Relaxed crystal structures

GaSiAsO5 (Cmcm), relaxed in r2SCAN+rVV10:
{"group": "Cmcm", "cell": {"a": 6.801, "b": 14.994, "c": 5.437}, "sites": [["Ga", "4c", 0, 0.2305, 0.25], ["Si", "4c", 0, 0.0587, 0.25], ["As", "4c", 0, 0.6277, 0.25], ["O", "4a", 0, 0, 0], ["O", "8f", 0, 0.297, 0.5159], ["O", "8g", 0.1788, 0.1319, 0.25]]}

GaSiAsO5 (R3), relaxed in r2SCAN+rVV10:
{"group": "R3", "cell": {"a": 4.853, "c": 32}, "sites": [["As", "3a", 0, 0, 0.032], ["O", "9b", 0.668, -0.0006, 0.0576], ["Ga", "3a", "1/3", "2/3", 0.0927], ["Ga", "3a", "2/3", "1/3", 0.0925], ["O", "9b", 0.3212, 0.0002, 0.126], ["Si", "3a", 0, 0, 0.1429], ["O", "3a", 0, 0, 0.1927], ["Si", "3a", 0, 0, 0.2427], ["O", "9b", 0.0397, 0.3331, 0.2596], ["As", "3a", "1/3", "2/3", 0.2872]]}

GaSiAsO5 (C2/c), relaxed in r2SCAN+rVV10:
{"group": "C2/c", "cell": {"a": 8.356, "b": 4.774, "c": 21.347, "beta": 99.85}, "sites": [["Ga", "8f", 0.5837, 0.2497, 0.0001], ["Si", "8f", 0.2846, 0.2487, 0.0789], ["As", "8f", 0.1656, 0.2907, 0.2059], ["O", "8f", 0.2727, 0.5731, 0.0519], ["O", "8f", 0.4358, 0.0878, 0.0534], ["O", "8f", 0.1109, 0.0894, 0.0519], ["O", "8f", 0.3161, 0.2466, 0.1556], ["O", "8f", 0.2079, 0.6501, 0.2252]]}

Si2As2O7 (P-3), relaxed in r2SCAN+rVV10:
{"group": "P-3", "cell": {"a": 4.875, "c": 8.489}, "sites": [["O", "1a", 0, 0, 0], ["Si", "2c", 0, 0, 0.1882], ["O", "6g", 0.0426, 0.3328, 0.2527], ["As", "2d", "1/3", "2/3", 0.3557]]}

GaSiAsO5 (P1), relaxed in r2SCAN+rVV10:
{"group": "P1", "cell": {"a": 4.862, "b": 4.863, "c": 50.262, "alpha": 90.97, "beta": 89.98, "gamma": 119.98}, "sites": [["As", "1a", 0.39, 0.935, 0.9971], ["O", "1a", 0.4387, 0.3032, 0.0082], ["O", "1a", 0.6027, 0.8819, 0.0236], ["Si", "1a", 0.5543, 0.5442, 0.0337], ["O", "1a", 0.8875, 0.5988, 0.0455], ["O", "1a", 0.2933, 0.4091, 0.0572], ["Si", "1a", 0.0202, 0.4714, 0.0691], ["O", "1a", 0.7425, 0.1448, 0.081], ["O", "1a", 0.1568, 0.7344, 0.093], ["Si", "1a", 0.488, 0.0162, 0.1049], ["O", "1a", 0.4346, 0.2954, 0.1169], ["O", "1a", 0.6179, 0.8892, 0.1286], ["Si", "1a", 0.5652, 0.561, 0.1406], ["O", "1a", 0.8977, 0.6163, 0.1523], ["O", "1a", 0.3109, 0.4427, 0.1645], ["Si", "1a", 0.0337, 0.4982, 0.1763], ["O", "1a", 0.7584, 0.17, 0.1882], ["O", "1a", 0.1686, 0.764, 0.1999], ["Si", "1a", 0.501, 0.0431, 0.2119], ["O", "1a", 0.4519, 0.3253, 0.2238], ["O", "1a", 0.6264, 0.9145, 0.2358], ["Si", "1a", 0.5772, 0.5877, 0.2477], ["O", "1a", 0.9123, 0.6504, 0.2597], ["O", "1a", 0.3161, 0.4592, 0.2712], ["Si", "1a", 0.0377, 0.5139, 0.2831], ["O", "1a", 0.7477, 0.1762, 0.2932], ["O", "1a", 0.1636, 0.7535, 0.3087], ["As", "1a", 0.4824, 0.1227, 0.3197], ["O", "1a", 0.6553, 0.9575, 0.3412], ["Si", "1a", 0.6625, 0.967, 0.3733], ["Ga", "1a", 0.9993, 0.6416, 0.4054], ["Ga", "1a", 0.3328, 0.3085, 0.4054], ["O", "1a", 1.0002, 0.9803, 0.4276], ["O", "1a", 0.6684, 0.312, 0.4276], ["O", "1a", 0.3379, 0.6489, 0.4274], ["O", "1a", 0.3424, 0.9706, 0.3841], ["O", "1a", 0.6649, 0.6488, 0.3839], ["O", "1a", 0.9847, 0.2905, 0.3842], ["As", "1a", 0.6705, 0.9842, 0.4439], ["Ga", "1a", 0.3477, 0.3374, 0.532], ["Ga", "1a", 0.6811, 0.004, 0.532], ["O", "1a", 0.3474, 0.6755, 0.5538], ["O", "1a", 1.0171, 0.0065, 0.5538], ["O", "1a", 0.6862, 0.3453, 0.5538], ["O", "1a", 0.6812, 0.6654, 0.5102], ["O", "1a", 1.0122, 0.3351, 0.5102], ["O", "1a", 0.3424, -0.0037, 0.5102], ["As", "1a", 0.0187, 0.6795, 0.5702], ["As", "1a", 1.0101, 0.6618, 0.4939], ["Ga", "1a", 0.0284, 0.7, 0.6584], ["Ga", "1a", 0.3618, 0.3667, 0.6584], ["O", "1a", 0.0283, 0.0387, 0.6802], ["O", "1a", 0.6973, 0.3689, 0.6802], ["O", "1a", 0.3671, 0.7077, 0.6802], ["O", "1a", 0.3621, 0.0285, 0.6366], ["O", "1a", 0.6924, 0.6975, 0.6366], ["O", "1a", 0.0234, 0.3588, 0.6366], ["As", "1a", 0.6994, 0.0422, 0.6965], ["As", "1a", 0.6908, 0.0245, 0.6202], ["Ga", "1a", 0.3758, 0.3959, 0.7847], ["Ga", "1a", 0.7092, 0.0625, 0.7847], ["O", "1a", 0.3755, 0.7341, 0.8065], ["O", "1a", 0.0452, 0.065, 0.8065], ["O", "1a", 0.7142, 0.4038, 0.8065], ["O", "1a", 0.7093, 0.7239, 0.7629], ["O", "1a", 0.0403, 0.3936, 0.7629], ["O", "1a", 0.3705, 0.0548, 0.7629], ["As", "1a", 0.0468, 0.738, 0.8229], ["As", "1a", 0.0382, 0.7203, 0.7466], ["Ga", "1a", 0.0572, 0.7593, 0.9113], ["Ga", "1a", 0.3908, 0.4256, 0.9114], ["O", "1a", 0.049, 0.0984, 0.933], ["O", "1a", 0.7275, 0.4188, 0.9326], ["O", "1a", 0.405, 0.7768, 0.9325], ["O", "1a", 0.3897, 0.088, 0.8892], ["O", "1a", 0.7216, 0.7564, 0.8893], ["O", "1a", 0.0533, 0.4182, 0.8892], ["As", "1a", 0.7197, 0.0837, 0.8729], ["Si", "1a", 0.7279, 0.0999, 0.9435], ["O", "1a", 0.7276, 0.1022, 0.9756]]}

GaSiAsO5 (P21/c), relaxed in r2SCAN+rVV10:
{"group": "P2_1/c", "cell": {"a": 8.062, "b": 5.135, "c": 10.827, "beta": 88.45}, "sites": [["Ga", "4e", 0.162, 0.1359, 1.0027], ["Si", "4e", 0.3892, 0.2184, 0.2505], ["As", "4e", 0.8731, 0.2849, 0.207], ["O", "4e", 0.9341, 0.1947, 0.0473], ["O", "4e", 0.2924, 0.1161, 0.1315], ["O", "4e", 0.2683, 0.2764, 0.8725], ["O", "4e", 0.4656, 0.5056, 0.2245], ["O", "4e", 0.9593, 1.0097, 0.287]]}

GaSiAsO5 (P21/c), relaxed in r2SCAN+rVV10:
{"group": "P2_1/n", "cell": {"a": 9.23, "b": 9.04, "c": 5.556, "beta": 108.44}, "sites": [["Ga", "4e", -0.0537, -0.0389, 0.2314], ["As", "4e", 0.4361, 0.1789, 0.5663], ["Si", "4e", 0.2574, 0.2894, 1.0109], ["O", "4e", 0.4738, 0.3755, 0.5446], ["O", "4e", 0.3822, 0.413, -0.0192], ["O", "4e", 0.1224, 0.3829, 1.0752], ["O", "4e", 0.3435, 0.1719, 0.2332], ["O", "4e", 0.182, 0.1908, 0.7626]]}

GaSiAsO5 (P1), relaxed in r2SCAN+rVV10:
{"group": "P1", "cell": {"a": 4.909, "b": 4.909, "c": 49.561, "alpha": 89.81, "beta": 90.22, "gamma": 119.58}, "sites": [["Si", "1a", 0.467, 0, 0], ["O", "1a", 0.4199, 0.2831, 0.0107], ["O", "1a", 0.5128, 0.8289, 0.0259], ["Si", "1a", 0.4855, 0.5056, 0.0366], ["O", "1a", 0.8063, 0.5676, 0.051], ["O", "1a", 0.2008, 0.3506, 0.058], ["Si", "1a", -0.0533, 0.42, 0.0724], ["O", "1a", 0.6713, 0.0946, 0.0843], ["O", "1a", 0.1028, 0.6632, 0.0971], ["Si", "1a", 0.4283, -0.0613, 0.109], ["O", "1a", 0.359, 0.1929, 0.1235], ["O", "1a", 0.5762, 0.7986, 0.1305], ["Si", "1a", 0.5144, 0.4779, 0.1449], ["O", "1a", 0.8377, 0.5053, 0.1555], ["O", "1a", 0.2923, 0.4129, 0.1707], ["Si", "1a", 0.0092, 0.4599, 0.1814], ["O", "1a", 0.7881, 0.1612, 0.2004], ["O", "1a", 0.1283, 0.7637, 0.2007], ["Si", "1a", 0.8032, 0.1406, 0.2332], ["Si", "1a", 0.1393, 0.7952, 0.2333], ["O", "1a", 0.874, 0.4701, 0.2461], ["O", "1a", 0.4767, 0.8641, 0.2441], ["O", "1a", 0.0834, 0.078, 0.2418], ["O", "1a", 0.7706, 0.1193, 0.9808], ["O", "1a", 0.1684, 0.7786, 0.9811], ["Si", "1a", 0.1474, 0.7936, 0.9483], ["Si", "1a", 0.802, 0.1298, 0.9481], ["O", "1a", 0.4769, 0.8644, 0.9353], ["O", "1a", 0.8708, 0.4672, 0.9373], ["O", "1a", 0.0849, 0.074, 0.9397], ["Ga", "1a", 0.7823, 0.1156, 0.3365], ["Ga", "1a", 0.1161, 0.7819, 0.3364], ["As", "1a", 0.4487, 0.4502, 0.2982], ["As", "1a", 0.4495, 0.4472, 0.3747], ["O", "1a", 0.7795, 0.4486, 0.3583], ["O", "1a", 0.4495, 0.7778, 0.3583], ["O", "1a", 0.1204, 0.1184, 0.3583], ["O", "1a", 0.1179, 0.4491, 0.3146], ["O", "1a", 0.4489, 0.1184, 0.3145], ["O", "1a", 0.7795, 0.7801, 0.3144], ["Ga", "1a", 0.4503, 0.4414, 0.4632], ["Ga", "1a", 0.1165, 0.7752, 0.4632], ["As", "1a", 0.7831, 0.1098, 0.4249], ["As", "1a", 0.7837, 0.1068, 0.5014], ["O", "1a", 0.1138, 0.1075, 0.485], ["O", "1a", 0.7841, 0.4379, 0.485], ["O", "1a", 0.4541, 0.7782, 0.485], ["O", "1a", 0.4528, 0.1086, 0.4413], ["O", "1a", 0.7832, 0.779, 0.4413], ["O", "1a", 0.1124, 0.4386, 0.4413], ["Ga", "1a", 0.7818, 0.1034, 0.5899], ["Ga", "1a", 0.1156, 0.7696, 0.5899], ["As", "1a", 0.4484, 0.4381, 0.5516], ["As", "1a", 0.449, 0.435, 0.6281], ["O", "1a", 0.7793, 0.4362, 0.6117], ["O", "1a", 0.4489, 0.7659, 0.6117], ["O", "1a", 0.1197, 0.1062, 0.6117], ["O", "1a", 0.1184, 0.4373, 0.568], ["O", "1a", 0.448, 0.107, 0.568], ["O", "1a", 0.778, 0.7666, 0.568], ["Ga", "1a", 0.4499, 0.429, 0.7166], ["Ga", "1a", 0.1161, 0.7628, 0.7166], ["As", "1a", 0.7827, 0.0974, 0.6783], ["As", "1a", 0.7833, 0.0944, 0.7548], ["O", "1a", 0.1133, 0.0951, 0.7384], ["O", "1a", 0.7837, 0.4255, 0.7384], ["O", "1a", 0.4537, 0.7658, 0.7384], ["O", "1a", 0.4524, 0.0962, 0.6947], ["O", "1a", 0.7828, 0.7666, 0.6947], ["O", "1a", 0.112, 0.4262, 0.6947], ["Ga", "1a", 0.7817, 0.091, 0.8433], ["Ga", "1a", 0.1154, 0.7572, 0.8433], ["As", "1a", 0.4482, 0.4256, 0.8051], ["As", "1a", 0.4491, 0.4231, 0.8815], ["O", "1a", 0.7797, 0.4234, 0.8652], ["O", "1a", 0.4492, 0.7541, 0.8652], ["O", "1a", 0.1184, 0.0931, 0.8653], ["O", "1a", 0.1184, 0.4249, 0.8214], ["O", "1a", 0.4476, 0.0947, 0.8215], ["O", "1a", 0.7778, 0.7539, 0.8214]]}

GaSiAsO5 (P1), relaxed in r2SCAN+rVV10:
{"group": "P1", "cell": {"a": 4.836, "b": 4.839, "c": 20.597, "alpha": 85.54, "beta": 89.97, "gamma": 119.95}, "sites": [["As", "1a", 0.391, 0.939, 0.993], ["O", "1a", 0.4408, 0.2983, 0.0198], ["O", "1a", 0.5856, 0.8522, 0.0583], ["Si", "1a", 0.5342, 0.5013, 0.0831], ["O", "1a", 0.8634, 0.5474, 0.1124], ["O", "1a", 0.252, 0.3245, 0.1399], ["Si", "1a", 0.9684, 0.3703, 0.1693], ["O", "1a", 0.6685, 0.0196, 0.194], ["O", "1a", 0.078, 0.5727, 0.2327], ["As", "1a", 0.387, 0.9325, 0.2593], ["O", "1a", 0.5518, 0.7439, 0.3122], ["Si", "1a", 0.5376, 0.7112, 0.3908], ["Ga", "1a", 0.853, 0.3433, 0.4699], ["Ga", "1a", 0.1865, 0.0101, 0.4699], ["O", "1a", 0.8394, 0.6526, 0.5245], ["O", "1a", 0.5073, 0.9846, 0.5244], ["O", "1a", 0.1767, 0.3212, 0.5242], ["O", "1a", 0.2095, 0.7004, 0.4176], ["O", "1a", 0.5328, 0.3782, 0.417], ["O", "1a", 0.8532, 0.0208, 0.4177], ["As", "1a", 0.4986, 0.6349, 0.5647], ["Ga", "1a", 0.1157, 0.8698, 0.7823], ["Ga", "1a", 0.4492, 0.5361, 0.7823], ["O", "1a", 0.094, 0.1804, 0.8356], ["O", "1a", 0.7714, 0.5017, 0.8345], ["O", "1a", 0.4489, 0.8585, 0.8343], ["O", "1a", 0.4622, 0.2271, 0.7277], ["O", "1a", 0.7954, 0.8962, 0.728], ["O", "1a", 0.1262, 0.5586, 0.7278], ["As", "1a", 0.8038, 0.2452, 0.6875], ["Si", "1a", 0.7649, 0.1678, 0.8614], ["O", "1a", 0.7438, 0.1284, 0.94]]}

GaSiAsO5 (P1), relaxed in r2SCAN+rVV10:
{"group": "P1", "cell": {"a": 4.836, "b": 4.856, "c": 20.372, "alpha": 93.47, "beta": 90.11, "gamma": 119.96}, "sites": [["As", "1a", 0.528, 0.031, 0.99], ["O", "1a", 0.3742, 0.2782, 0.0182], ["O", "1a", 0.4509, 0.8289, 0.0626], ["Si", "1a", 0.4268, 0.5027, 0.0849], ["O", "1a", 0.7449, 0.5759, 0.126], ["O", "1a", 0.1252, 0.3371, 0.1319], ["Si", "1a", -0.1192, 0.4098, 0.173], ["O", "1a", 0.5789, 0.0823, 0.195], ["O", "1a", 0.0528, 0.6337, 0.2398], ["As", "1a", 0.4546, -0.1157, 0.2681], ["O", "1a", 0.3727, 0.1704, 0.3117], ["Si", "1a", 0.3847, 0.2133, 0.3911], ["Ga", "1a", 0.7327, 0.9079, 0.471], ["Ga", "1a", 0.0644, 0.5735, 0.4711], ["O", "1a", 0.7408, 0.2598, 0.526], ["O", "1a", 0.4085, 0.591, 0.526], ["O", "1a", 0.0764, -0.0711, 0.5258], ["O", "1a", 0.0675, 0.2245, 0.4172], ["O", "1a", 0.3891, -0.0981, 0.4191], ["O", "1a", 0.7098, 0.5448, 0.4181], ["As", "1a", 0.4155, 0.274, 0.5665], ["Ga", "1a", 0.456, 0.3515, 0.7858], ["Ga", "1a", 0.7891, 0.0181, 0.7859], ["O", "1a", 0.4537, 0.7029, 0.8381], ["O", "1a", 0.1318, 0.0235, 0.8382], ["O", "1a", 0.809, 0.3814, 0.8399], ["O", "1a", 0.7811, 0.6656, 0.7309], ["O", "1a", 0.1115, 0.3344, 0.7311], ["O", "1a", 0.4456, -0.0015, 0.7307], ["As", "1a", 0.1059, 0.6522, 0.6903], ["Si", "1a", 0.1365, 0.712, 0.8657], ["O", "1a", 0.1614, 0.7468, 0.9452]]}

GaSiAsO5 (P21), relaxed in r2SCAN+rVV10:
{"group": "P2_1", "cell": {"a": 8.007, "b": 4.723, "c": 11.115, "beta": 95.12}, "sites": [["Ga", "2a", 0.1571, 0, 0.01], ["Ga", "2a", 0.2672, 0.528, 0.2365], ["Si", "2a", 0.1062, 0.3803, 0.4765], ["Si", "2a", 0.4491, 0.1737, 0.5722], ["As", "2a", 0.0707, 0.4518, 0.8005], ["As", "2a", 0.479, 0.6225, 0.8914], ["O", "2a", 0.0398, 0.6821, 0.9298], ["O", "2a", 0.0628, 0.7105, 0.4977], ["O", "2a", 0.1308, 0.8018, 0.1631], ["O", "2a", 0.1562, 0.3291, 0.3417], ["O", "2a", 0.2006, 0.1988, 0.8732], ["O", "2a", 0.258, 0.283, 0.5744], ["O", "2a", 0.321, 0.2759, 0.1158], ["O", "2a", 0.411, 0.8439, 0.0175], ["O", "2a", 0.4539, 0.847, 0.5274], ["O", "2a", 0.4601, 0.7016, 0.293]]}
